Relaxed structures from a DFT study of the asymmetric 77° grain boundary (1 0 0)/(3 -2 6) in MnP-type NiSi

They can include metastable forms and reference structures, such as a clean host or a free molecule. Learned potentials proposed many of the starting structures, and made any amorphous part.

A form of the boundary (166 Ni and 166 Si atoms), relaxed in r2SCAN:
332
Lattice="11.5582 0 -0.008 -2.5724 11.2619 -0.0035 4.8884 5.0643 30.6795" pbc="T T T"
Ni 4.526 0.508 0.037
Ni 7.439 2.111 0.032
Ni 10.383 3.731 0.025
Ni 1.786 5.347 0.036
Ni -0.971 10.16 0.038
Ni 4.712 6.938 0.054
Ni 7.631 8.541 0.052
Si 0.495 0.813 0.903
Si 3.438 2.413 0.913
Si 6.347 4.006 0.926
Si 9.285 5.629 0.9
Si 0.695 7.244 0.911
Si 3.626 8.834 0.916
Si 6.549 10.454 0.915
Si 6.282 0.818 1.65
Si 9.179 2.424 1.638
Si 0.581 4.038 1.624
Si 9.398 8.851 1.636
Si 0.792 10.459 1.648
Si 3.523 5.601 1.657
Si 6.462 7.207 1.664
Ni 10.29 0.525 2.511
Ni 1.688 2.146 2.492
Ni 4.598 3.706 2.543
Ni 7.549 5.3 2.512
Ni -1.087 6.942 2.499
Ni 1.884 8.53 2.528
Ni 4.801 10.176 2.507
Ni 4.207 1.121 2.621
Ni 10.038 4.326 2.575
Ni 1.437 5.927 2.586
Ni 4.378 7.504 2.585
Ni 7.318 9.137 2.586
Ni -1.298 10.764 2.585
Ni 7.097 2.723 2.661
Si 11.153 2.463 3.414
Si 2.71 10.466 3.447
Si 8.2 0.855 3.507
Si 2.513 4.049 3.53
Si 5.47 5.583 3.484
Si 8.374 7.201 3.479
Si -0.211 8.832 3.46
Si 2.378 0.836 4.185
Si 8.322 4.007 4.242
Si -0.331 5.65 4.18
Si 2.657 7.125 4.216
Si 5.544 8.822 4.157
Si 8.546 10.474 4.161
Si 5.377 2.509 4.317
Ni 10.039 1.175 5.017
Ni 10.094 7.567 5.026
Ni 1.608 9.043 4.971
Ni 4.424 10.795 5.018
Ni 1.27 2.708 5.092
Ni 10.464 3.751 5.149
Ni 7.196 5.896 5.063
Ni 7.648 8.584 5.101
Ni -0.939 10.169 5.139
Ni 1.901 11.756 5.122
Ni 4.235 4.404 5.199
Ni 4.796 6.913 5.166
Ni 7.429 2.157 5.296
Ni 1.665 5.256 5.255
Si 3.366 2.424 5.825
Si 6.581 10.5 5.774
Si 9.272 5.545 5.959
Si 0.552 7.16 6.022
Si 3.838 8.836 6.065
Si 9.489 12.065 6.117
Si 9.229 2.585 6.741
Si 3.299 6.124 6.741
Si 0.931 10.257 6.664
Si 6.538 7.228 6.763
Si 9.42 8.967 6.788
Si 3.518 12.211 6.81
Si 0.858 3.783 7.092
Si 6.904 3.453 7.312
Ni 2.09 8.22 7.326
Ni 5.422 5.307 7.37
Ni 4.976 10.544 7.404
Ni 7.519 11.835 7.397
Ni 10.217 6.912 7.46
Ni 7.237 9.187 7.512
Ni 1.312 12.339 7.528
Ni 10.56 10.832 7.612
Ni 10.327 4.353 7.724
Ni 1.276 5.917 7.841
Si 4.048 3.502 7.89
Ni 7.955 5.547 7.901
Ni 4.569 7.664 8.221
Si 1.817 1.803 8.527
Si 3.323 9.605 8.542
Si 0.233 7.838 8.702
Si 8.484 7.708 8.806
Ni 5.682 2.233 8.918
Si 10.305 2.367 8.949
Ni 1.073 9.899 8.906
Si 6.603 10.651 9.015
Ni 2.201 4.048 9.214
Si 6.236 6.306 9.327
Si 4.505 11.777 9.32
Ni 8.074 2.763 9.414
Ni 9.015 11.821 9.362
Si 3.148 6.322 9.518
Si 11.563 4.588 9.665
Si 1.338 11.961 9.692
Ni 10.138 6.391 9.803
Ni 4.632 4.589 9.874
Si 10.645 10.335 10.028
Si 8.312 4.923 10.109
Ni 6.678 8.504 10.088
Ni 1.076 6.533 10.368
Si 4.445 8.588 10.501
Ni 2.993 10.466 10.592
Si 6.304 3.247 10.874
Ni 9.172 8.604 10.87
Si 1.256 8.846 10.942
Si 7.944 10.464 10.866
Ni -0.534 12.601 10.888
Ni 9.99 3.406 11.054
Ni 5.59 10.739 11.11
Si 3.211 3.373 11.234
Si 8.808 12.876 11.372
Ni 6.512 5.45 11.532
Ni 2.108 12.86 11.511
Si 5.814 13.016 11.59
Ni 12.545 3.645 11.672
Si 10.863 7.293 11.725
Ni 2.957 7.449 11.823
Si 4.324 5.623 11.982
Ni 9.093 5.726 12.104
Si 7.634 7.494 12.054
Ni 11.053 9.541 12.305
Ni 5.452 7.713 12.446
Si 1.274 5.785 12.483
Si 3.753 11.424 12.463
Si 0.585 11.61 12.736
Ni 7.424 11.583 12.742
Ni 2.005 9.79 12.894
Ni 6.57 2.38 13.02
Si 10.729 4.271 13.048
Si 8.885 9.73 12.971
Si 5.747 9.897 13.23
Ni 9.956 11.862 13.251
Ni 2.935 4.397 13.375
Si 7.661 4.465 13.41
Si 4.365 2.603 13.576
Ni 9.064 2.641 13.611
Ni 11.023 6.437 13.836
Si 3.652 8.38 13.79
Si 12.793 2.803 13.855
Ni 5.464 4.688 13.919
Ni 7.389 8.496 14.184
Si 12.14 8.539 14.199
Si 8.819 6.691 14.255
Ni 2.009 6.738 14.369
Si 5.694 6.877 14.585
Ni 3.93 10.564 14.562
Si 8.159 12.516 14.646
Ni 9.966 8.742 14.754
Ni 0.318 12.632 14.863
Si 5.074 12.649 14.946
Si 1.717 10.814 14.985
Ni 6.491 10.85 15.143
Ni 10.972 3.46 15.222
Si 3.658 5.331 15.314
Si 10.195 10.98 15.372
Ni 7.362 5.461 15.542
Ni 2.881 12.852 15.463
Si 8.779 3.662 15.739
Si 12.136 5.498 15.7
Ni 13.535 3.679 15.822
Ni 3.887 7.569 15.931
Si 5.694 3.796 16.039
Ni 9.923 5.748 16.123
Si 8.159 9.435 16.101
Ni 11.844 9.573 16.316
Si 5.034 9.621 16.43
Si 1.713 7.772 16.486
Ni 6.464 7.816 16.501
Ni 2.83 9.875 16.85
Ni 8.389 11.624 16.766
Si 1.06 13.509 16.831
Si 10.201 7.932 16.896
Ni 4.789 13.671 17.074
Si 9.488 13.708 17.109
Si 6.192 11.847 17.275
Ni 10.918 11.915 17.31
Ni 3.897 4.45 17.435
Si 8.106 6.415 17.456
Si 3.124 12.041 17.638
Si 4.968 6.582 17.714
Ni 7.283 13.932 17.665
Ni 11.848 6.522 17.791
Ni 6.429 4.729 17.944
Si 13.268 4.702 17.949
Si 10.1 4.888 18.222
Ni 8.401 8.598 18.24
Si 12.579 10.527 18.203
Ni 2.8 6.771 18.38
Si 6.219 8.818 18.631
Ni 4.759 10.586 18.582
Si 9.529 10.689 18.703
Ni 10.896 8.863 18.862
Si 2.99 9.018 18.96
Ni 1.308 12.666 19.013
Si 8.039 3.295 19.096
Ni 11.745 3.452 19.174
Ni 7.34 10.861 19.153
Si 5.045 3.436 19.314
Si 10.642 12.939 19.452
Ni 8.263 5.573 19.575
Ni 3.862 12.905 19.631
Si 12.597 7.466 19.743
Ni 14.387 3.711 19.797
Si 5.909 5.848 19.819
Ni 4.681 7.707 19.815
Si 7.549 13.065 19.811
Ni 10.86 5.846 20.094
Si 9.408 7.723 20.185
Ni 12.777 9.779 20.317
Ni 7.175 7.808 20.597
Si 5.541 11.389 20.577
Si 3.208 5.976 20.657
Ni 9.221 11.723 20.811
Ni 3.715 9.921 20.882
Si 12.515 4.35 20.993
Si 2.29 11.723 21.02
Si 10.705 9.989 21.168
Ni 4.838 4.491 21.323
Ni 5.778 13.549 21.272
Si 9.348 4.535 21.365
Si 7.617 10.006 21.358
Ni 11.652 12.264 21.471
Si 7.249 5.66 21.67
Si 3.548 13.945 21.736
Ni 12.78 6.412 21.779
Ni 8.171 14.078 21.767
Si 5.369 8.604 21.879
Si 13.62 8.474 21.983
Si 10.53 6.706 22.143
Si 12.036 14.508 22.159
Ni 9.284 8.648 22.464
Ni 12.577 10.394 22.845
Ni 5.898 10.764 22.784
Si 9.805 12.81 22.795
Ni 3.526 11.959 22.961
Ni 14.851 5.479 23.066
Ni 12.541 3.973 23.157
Ni 6.616 7.125 23.173
Ni 3.636 9.4 23.225
Ni 6.333 4.476 23.288
Ni 8.877 5.767 23.282
Ni 8.431 11.005 23.315
Ni 11.763 8.091 23.359
Si 6.949 12.859 23.373
Si 12.995 12.528 23.594
Si 10.335 4.1 23.875
Si 4.433 7.344 23.898
Si 7.315 9.083 23.922
Si 10.554 10.188 23.944
Si 4.624 13.727 23.944
Si 12.922 6.055 24.022
Si 4.363 4.246 24.568
Si 10.015 7.476 24.62
Si 13.301 9.152 24.663
Si 4.581 10.766 24.726
Si 7.272 5.812 24.912
Si 10.486 13.888 24.86
Ni 12.188 11.055 25.43
Ni 6.424 14.155 25.389
Ni 14.792 6.142 25.546
Ni 9.057 9.398 25.519
Ni 9.618 11.908 25.486
Ni 3.389 12.561 25.536
Ni 11.952 4.555 25.564
Ni 6.205 7.727 25.584
Ni 6.657 10.415 25.622
Ni 12.583 13.604 25.593
Ni 9.429 5.516 25.668
Ni 12.245 7.269 25.714
Ni 3.759 8.744 25.66
Ni 3.814 15.136 25.668
Si 5.531 12.304 26.444
Si 8.476 13.803 26.368
Si 5.307 5.838 26.525
Si 8.309 7.489 26.528
Si 11.196 9.186 26.47
Si 14.184 10.661 26.505
Si 11.475 15.476 26.501
Si 11.143 5.845 27.238
Si 14.064 7.48 27.226
Si 5.479 9.11 27.206
Si 8.383 10.729 27.202
Si 11.34 12.263 27.156
Si 5.653 15.457 27.178
Si 2.7 13.849 27.271
Ni 6.756 13.588 28.024
Ni 15.151 5.548 28.101
Ni 6.535 7.175 28.1
Ni 9.475 8.807 28.1
Ni 12.416 10.385 28.099
Ni 3.815 11.986 28.111
Ni 9.255 12.605 28.142
Ni 9.646 15.19 28.064
Ni 9.052 6.136 28.178
Ni 11.969 7.782 28.158
Ni 14.94 9.369 28.186
Ni 6.304 11.011 28.173
Ni 12.165 14.166 28.194
Ni 3.563 15.787 28.175
Si 13.061 5.853 29.037
Si 4.455 7.461 29.049
Si 7.391 9.104 29.022
Si 10.33 10.71 29.028
Si 4.674 13.888 29.047
Si 7.571 15.493 29.036
Si 13.272 12.273 29.062
Si 7.304 5.857 29.77
Si 10.227 7.478 29.77
Si 13.158 9.068 29.775
Si 4.568 10.682 29.785
Si 7.506 12.305 29.759
Si 10.414 13.899 29.772
Si 13.358 15.499 29.782
Ni 14.824 6.152 30.647
Ni 6.222 7.771 30.633
Ni 9.141 9.374 30.632
Ni 12.067 10.965 30.649
Ni 9.327 15.804 30.649
Ni 3.47 12.58 30.66
Ni 6.414 14.201 30.653

A form of the boundary (164 Ni and 164 Si atoms), relaxed in r2SCAN:
328
Lattice="11.5582 0 -0.0028 -2.5724 11.2619 0.0081 4.9299 5.1126 30.3745" pbc="T T T"
Ni 4.517 0.512 0.038
Ni 7.452 2.124 0.042
Ni 10.387 3.736 0.026
Ni 1.791 5.339 0.038
Ni 4.711 6.931 0.044
Ni 7.63 8.536 0.045
Ni -0.981 10.155 0.051
Si 0.496 0.813 0.903
Si 3.435 2.427 0.925
Si 6.345 4.019 0.934
Si 9.276 5.627 0.909
Si 0.692 7.227 0.909
Si 3.63 8.827 0.904
Si 6.563 10.452 0.902
Si 6.289 0.822 1.631
Si 9.2 2.418 1.64
Si 0.581 4.04 1.633
Si 9.38 8.84 1.635
Si 0.784 10.457 1.635
Si 3.53 5.611 1.671
Si 6.454 7.213 1.668
Ni 10.304 0.518 2.514
Ni 1.677 2.144 2.506
Ni 7.533 5.308 2.533
Ni 10.465 6.934 2.491
Ni 1.887 8.526 2.497
Ni 4.825 10.17 2.484
Ni 4.207 1.117 2.603
Ni 7.11 2.722 2.648
Ni 4.6 3.72 2.563
Ni 10.041 4.325 2.585
Ni 1.438 5.926 2.601
Ni 4.385 7.517 2.599
Ni 7.312 9.143 2.592
Ni -1.314 10.754 2.586
Si 11.14 2.453 3.425
Si -0.209 8.826 3.421
Si 2.733 10.459 3.39
Si 8.239 0.846 3.487
Si 2.501 4.039 3.545
Si 5.458 5.603 3.532
Si 8.361 7.216 3.481
Si 2.367 0.806 4.171
Si 8.311 4.011 4.24
Si -0.326 5.66 4.193
Si 2.666 7.142 4.218
Si 5.551 8.838 4.194
Si 8.536 10.505 4.196
Si 5.39 2.476 4.282
Ni 1.627 9.047 4.932
Ni 4.464 10.783 4.936
Ni 10.104 7.564 4.982
Ni 10.065 1.186 5.123
Ni 1.231 2.669 5.121
Ni 7.206 5.915 5.1
Ni 7.66 8.61 5.116
Ni -0.935 10.147 5.097
Ni 1.923 11.735 5.06
Ni 7.44 2.137 5.235
Ni 10.465 3.744 5.167
Ni 4.216 4.34 5.217
Ni 4.756 6.909 5.244
Ni 1.68 5.288 5.26
Si 3.344 2.355 5.783
Si 9.309 5.559 5.911
Si 6.613 10.529 5.867
Si 0.625 7.266 5.994
Si 3.713 8.837 6.006
Si 9.429 12.048 6.28
Si 1.017 10.222 6.605
Si 9.183 2.593 6.745
Si 9.408 8.976 6.737
Si 3.351 5.921 6.798
Si 6.579 7.319 6.77
Si 3.575 12.127 6.756
Si 0.831 3.83 7.063
Si 6.873 3.416 7.194
Ni 5.535 5.285 7.261
Ni 4.922 10.413 7.306
Ni 10.27 6.944 7.38
Ni -0.899 10.75 7.538
Ni 1.376 12.318 7.454
Ni 7.257 9.27 7.631
Ni 10.306 4.363 7.733
Si 4.172 3.479 7.796
Ni 7.997 5.539 7.809
Ni 1.3 5.98 7.77
Ni 7.025 11.831 7.783
Ni 4.579 7.629 8.049
Si 1.971 1.878 8.374
Si 3.244 9.482 8.352
Si 0.314 7.913 8.542
Si 8.489 7.675 8.709
Ni 5.777 2.136 8.83
Ni 1.13 9.929 8.804
Si 10.462 2.406 8.904
Ni 2.281 4.081 9.071
Si 4.902 11.744 9.079
Ni 9.187 11.904 9.099
Ni 8.213 2.74 9.151
Si 6.269 6.263 9.223
Si 3.179 6.364 9.437
Si 11.654 4.665 9.619
Si 1.386 11.972 9.615
Ni 10.177 6.433 9.683
Si 7.522 10.48 9.715
Ni 4.68 4.599 9.768
Si 8.388 4.909 9.988
Ni 6.653 8.39 10.008
Si 10.714 10.421 9.957
Ni 1.101 6.654 10.239
Si 4.458 8.634 10.349
Ni 3.056 10.5 10.411
Ni 9.142 8.763 10.64
Si 6.406 3.233 10.7
Si 1.299 8.913 10.835
Ni -0.488 12.653 10.751
Ni 10.041 3.415 10.941
Ni 5.598 10.701 10.967
Si 3.251 3.402 11.122
Si 8.83 12.804 11.172
Ni 6.568 5.443 11.397
Ni 2.174 12.891 11.392
Si 5.887 12.973 11.426
Ni 12.581 3.64 11.551
Si 10.826 7.382 11.568
Ni 2.991 7.474 11.701
Si 4.367 5.652 11.863
Si 7.711 7.533 11.893
Ni 9.14 5.718 11.977
Ni 11.043 9.591 12.173
Si 1.294 5.814 12.32
Ni 5.497 7.731 12.308
Si 3.816 11.435 12.3
Ni 7.448 11.614 12.544
Si 0.62 11.649 12.6
Si 8.82 9.806 12.651
Ni 2.047 9.835 12.765
Ni 6.631 2.405 12.856
Si 10.784 4.298 12.917
Si 5.792 9.931 13.072
Ni 9.971 11.883 13.068
Ni 2.96 4.434 13.246
Si 7.69 4.499 13.284
Si 4.416 2.651 13.431
Ni 9.085 2.692 13.456
Si 12.814 2.82 13.714
Ni 11.047 6.489 13.66
Si 3.694 8.407 13.668
Ni 5.499 4.728 13.786
Ni 7.422 8.533 14.007
Si 8.849 6.741 14.09
Si 12.158 8.588 14.051
Ni 2.032 6.783 14.209
Ni 3.962 10.598 14.421
Si 8.162 12.537 14.444
Si 5.721 6.923 14.454
Ni 9.97 8.819 14.543
Ni 0.345 12.678 14.705
Si 5.114 12.682 14.781
Si 1.756 10.864 14.85
Ni 6.517 10.867 14.986
Ni 10.988 3.479 15.074
Si 3.69 5.375 15.178
Si 10.218 11.02 15.195
Ni 2.92 12.916 15.298
Ni 7.391 5.528 15.386
Si 12.152 5.531 15.522
Si 8.794 3.713 15.592
Ni 13.563 3.717 15.668
Ni 3.938 7.576 15.829
Si 5.746 3.858 15.928
Si 8.187 9.472 15.919
Ni 9.946 5.796 15.951
Ni 11.876 9.611 16.163
Si 1.75 7.807 16.322
Si 5.059 9.654 16.282
Ni 6.486 7.862 16.365
Ni 8.409 11.667 16.587
Si 10.214 7.988 16.704
Ni 2.861 9.906 16.712
Si 1.095 13.575 16.658
Ni 4.823 13.702 16.917
Si 9.492 13.743 16.941
Si 6.218 11.896 17.088
Ni 10.948 11.961 17.127
Ni 3.937 4.512 17.304
Si 8.116 6.464 17.301
Si 3.124 12.097 17.455
Ni 7.277 13.99 17.516
Ni 11.862 6.559 17.607
Si 5.088 6.589 17.721
Si 13.288 4.746 17.772
Ni 6.461 4.78 17.828
Si 10.092 4.96 18.072
Ni 8.411 8.663 18.064
Si 12.614 10.581 18.053
Ni 2.865 6.804 18.2
Ni 4.768 10.676 18.395
Si 6.198 8.862 18.479
Si 9.541 10.743 18.51
Ni 10.917 8.92 18.672
Si 3.082 9.012 18.804
Ni 1.327 12.755 18.822
Si 8.021 3.421 18.946
Ni 11.734 3.504 18.98
Ni 7.34 10.952 18.976
Si 5.078 3.59 19.201
Si 10.657 12.993 19.25
Ni 8.311 5.693 19.406
Ni 3.867 12.98 19.432
Si 12.609 7.482 19.537
Ni 14.397 3.742 19.621
Ni 4.766 7.632 19.733
Si 7.502 13.162 19.672
Ni 10.852 5.895 19.961
Si 9.45 7.76 20.023
Ni 12.807 9.741 20.133
Si 3.195 5.974 20.416
Ni 7.255 8.005 20.365
Si 5.52 11.486 20.384
Ni 9.229 11.796 20.604
Si 6.386 5.915 20.657
Ni 3.731 9.962 20.689
Si 12.522 4.423 20.758
Si 2.254 11.729 20.754
Si 10.729 10.031 20.935
Si 7.64 10.131 21.149
Ni 5.695 13.655 21.221
Ni 4.721 4.491 21.274
Si 9.007 4.651 21.293
Ni 11.628 12.314 21.301
Si 3.446 13.989 21.468
Ni 8.132 14.259 21.543
Ni 12.778 6.466 21.568
Si 5.419 8.72 21.664
Si 13.594 8.481 21.831
Si 10.665 6.912 22.02
Si 11.937 14.517 21.999
Ni 9.329 8.765 22.323
Ni 6.883 4.564 22.59
Ni 12.608 10.415 22.602
Ni 5.912 10.856 22.563
Ni 3.602 12.032 22.64
Si 9.736 12.916 22.577
Ni 6.652 7.124 22.741
Ni 14.808 5.644 22.834
Ni 12.532 4.077 22.919
Ni 3.638 9.451 22.992
Ni 8.986 5.982 23.066
Ni 8.373 11.109 23.111
Si 7.035 12.978 23.178
Si 13.077 12.564 23.31
Si 10.333 4.267 23.616
Si 4.501 7.419 23.635
Si 7.329 9.076 23.602
Si 10.558 10.474 23.574
Si 4.725 13.801 23.628
Si 12.891 6.173 23.767
Si 4.48 4.347 24.093
Si 10.196 7.558 24.366
Si 13.283 9.128 24.378
Si 7.295 5.865 24.506
Si 4.599 10.836 24.462
Si 10.564 14.039 24.589
Ni 9.152 9.485 25.128
Ni 12.229 11.106 25.112
Ni 6.468 14.258 25.137
Ni 9.693 12.054 25.155
Ni 3.443 12.651 25.205
Ni 3.844 15.208 25.25
Ni 11.985 4.66 25.313
Ni 14.843 6.247 25.276
Ni 6.248 7.785 25.257
Ni 6.702 10.48 25.272
Ni 12.677 13.726 25.252
Ni 9.445 5.612 25.436
Ni 12.281 7.347 25.441
Ni 3.804 8.831 25.39
Si 5.597 12.384 26.133
Si 8.518 13.918 26.09
Si 5.373 5.89 26.176
Si 8.357 7.557 26.178
Si 11.242 9.253 26.154
Si 14.235 10.734 26.18
Si 11.541 15.589 26.201
Si 8.451 10.792 26.84
Si 11.407 12.355 26.828
Si 5.547 9.179 26.892
Si 2.768 13.941 26.947
Si 5.669 15.549 26.885
Si 11.175 5.936 26.983
Si 14.117 7.569 26.951
Ni 6.798 13.673 27.724
Ni 15.223 5.641 27.787
Ni 6.596 7.251 27.78
Ni 9.523 8.878 27.774
Ni 12.47 10.469 27.771
Ni 6.375 11.086 27.839
Ni 3.868 12.069 27.787
Ni 9.308 12.675 27.81
Ni 9.701 15.278 27.769
Ni 9.083 6.224 27.888
Ni 12.021 7.869 27.875
Ni 3.443 9.46 27.881
Ni 12.232 14.251 27.867
Ni 3.604 15.876 27.858
Si 13.124 5.937 28.737
Si 4.528 7.555 28.738
Si 7.454 9.182 28.704
Si 10.378 10.783 28.701
Si 13.327 12.355 28.739
Si 4.708 13.977 28.732
Si 7.62 15.573 28.741
Si 7.563 12.376 29.438
Si 10.473 13.967 29.447
Si 7.345 5.942 29.47
Si 10.278 7.568 29.468
Si 13.217 9.167 29.464
Si 4.632 10.768 29.463
Si 13.412 15.581 29.47
Ni 14.889 6.239 30.321
Ni 6.278 7.858 30.327
Ni 9.198 9.464 30.329
Ni 12.117 11.055 30.334
Ni 3.521 12.659 30.346
Ni 6.456 14.27 30.331
Ni 9.391 15.883 30.334
